Relaxed crystal structures

Ca2BN2I (R-3m), relaxed in r2SCAN:
{"group": "R-3m", "cell": {"a": 3.935, "c": 27.037}, "sites": [["Ca", "6c", 0, 0, 0.2561], ["B", "3a", 0, 0, 0], ["N", "6c", 0, 0, 0.0496], ["I", "3b", 0, 0, 0.5]]}

K2B12H3I9 (R3), relaxed in r2SCAN:
{"group": "R3", "cell": {"a": 9.561, "c": 26.56}, "sites": [["K", "3a", 0, 0, 0.217], ["K", "3a", 0, 0, 0.7732], ["B", "9b", 0.1023, -0.0093, 0.048], ["B", "9b", 0.1816, 0.1671, 0.0097], ["B", "9b", 0.1661, -0.0143, 0.9858], ["B", "9b", 0.1121, 0.1031, 0.9471], ["H", "9b", 0.308, 0.2834, 0.0182], ["I", "9b", 0.2364, -0.0251, 0.1126], ["I", "9b", 0.3859, -0.0246, 0.972], ["I", "9b", 0.2599, 0.2359, 0.8823]]}

K6(B3O6)(N3)3 (R32), relaxed in r2SCAN:
{"group": "R32", "cell": {"a": 7.25, "c": 27.724}, "sites": [["K", "6c", 0, 0, 0.0995], ["K", "6c", 0, 0, 0.2759], ["K", "6c", 0, 0, 0.3904], ["B", "9d", 0.1998, 0, 0], ["O", "9d", 0.3801, 0, 0], ["O", "9d", 0.8101, 0, 0], ["N", "9e", 0.6904, 0, 0.5], ["N", "18f", 0.6712, 0.9643, 0.4583]]}

Hg4[B3O5(OH)]2·H2O (P1), relaxed in r2SCAN:
{"group": "P1", "cell": {"a": 8.658, "b": 9.447, "c": 5.921, "alpha": 53.78, "beta": 103.16, "gamma": 109.66}, "sites": [["Hg", "1a", 0.177, 0.8306, 0.354], ["Hg", "1a", 0.7665, 0.2598, 0.5547], ["Hg", "1a", 0.9094, 0.3534, 0.8895], ["Hg", "1a", 0.0437, 0.7207, 0.0359], ["O", "1a", 0.3039, 0.9232, 0.6101], ["O", "1a", 0.6511, 0.143, 0.325], ["O", "1a", 0.0391, 0.4002, 0.1992], ["O", "1a", 0.9349, 0.6872, 0.7055], ["O", "1a", 0.175, 0.1685, 0.3794], ["O", "1a", 0.7841, 0.9018, 0.5544], ["O", "1a", 0.3994, 0.1456, 0.7083], ["O", "1a", 0.547, 0.9103, 0.2511], ["O", "1a", 0.2419, 0.3526, 0.5603], ["O", "1a", 0.7041, 0.7036, 0.398], ["O", "1a", 0.4407, 0.3021, 0.9262], ["O", "1a", 0.4977, 0.7392, 0.0521], ["O", "1a", 0.6595, 0.5182, 0.0893], ["B", "1a", 0.293, 0.0783, 0.5592], ["B", "1a", 0.6611, 0.986, 0.3846], ["B", "1a", 0.1509, 0.3091, 0.3736], ["B", "1a", 0.8076, 0.7602, 0.5626], ["B", "1a", 0.363, 0.2677, 0.7316], ["B", "1a", 0.5799, 0.7854, 0.2326], ["H", "1a", 0.5151, 0.2249, 0.0656], ["H", "1a", 0.4257, 0.8135, 0.9016], ["H", "1a", 0.5748, 0.4607, 0.0076], ["H", "1a", 0.6096, 0.5979, 0.0856]]}

Hg4B4O8·H2O (C2), relaxed in r2SCAN:
{"group": "C2", "cell": {"a": 10.99, "b": 4.329, "c": 11.959, "beta": 106.62}, "sites": [["Hg", "4c", 0.0676, 0.2792, 0.2076], ["Hg", "4c", 0.9237, 0.5706, 0.3049], ["B", "4c", 0.2237, 0.1166, 0.0428], ["B", "4c", 0.7769, 0.7915, 0.4575], ["O", "4c", 0.253, 0.427, 0.0421], ["O", "4c", 0.1729, 0.0022, 0.1244], ["O", "4c", 0.8266, 0.8991, 0.3744], ["O", "4c", 0.7751, 0.4749, 0.4741], ["O", "2a", 0, 0.5811, 0], ["H", "4c", 0.071, 0.7182, 0.0373]]}

NH4BI4 (I41/a), relaxed in r2SCAN:
{"group": "I4_1/a", "origin": 2, "cell": {"a": 7.285, "c": 18.861}, "sites": [["N", "4b", 0, 0.25, 0.625], ["B", "4a", 0, 0.25, 0.125], ["I", "16f", 0.1132, 0.0248, 0.1946], ["H", "16f", -0.0797, 0.8353, 0.3443]]}

K2B12H3Br9 (R3), relaxed in r2SCAN:
{"group": "R3", "cell": {"a": 9.047, "c": 24.774}, "sites": [["K", "3a", 0, 0, 0.217], ["K", "3a", 0, 0, 0.7686], ["B", "9b", 0.109, 0.9919, 0.0499], ["B", "9b", 0.1902, 0.1775, 0.0089], ["B", "9b", 0.1765, 0.9874, 0.9833], ["B", "9b", 0.1177, 0.1098, 0.942], ["H", "9b", 0.3229, 0.3011, 0.0182], ["Br", "9b", 0.2381, 0.9803, 0.1125], ["Br", "9b", 0.3866, 0.9799, 0.9692], ["Br", "9b", 0.2553, 0.2354, 0.8788]]}

Sr2(BN2)(N3) (R-3m), relaxed in PBEsol:
{"group": "R-3m", "cell": {"a": 3.999, "c": 30.798}, "sites": [["Sr", "6c", 0, 0, 0.2616], ["B", "3a", 0, 0, 0], ["N", "6c", 0, 0, 0.0437], ["N", "3b", 0, 0, 0.5], ["N", "6c", 0, 0, 0.4617]]}
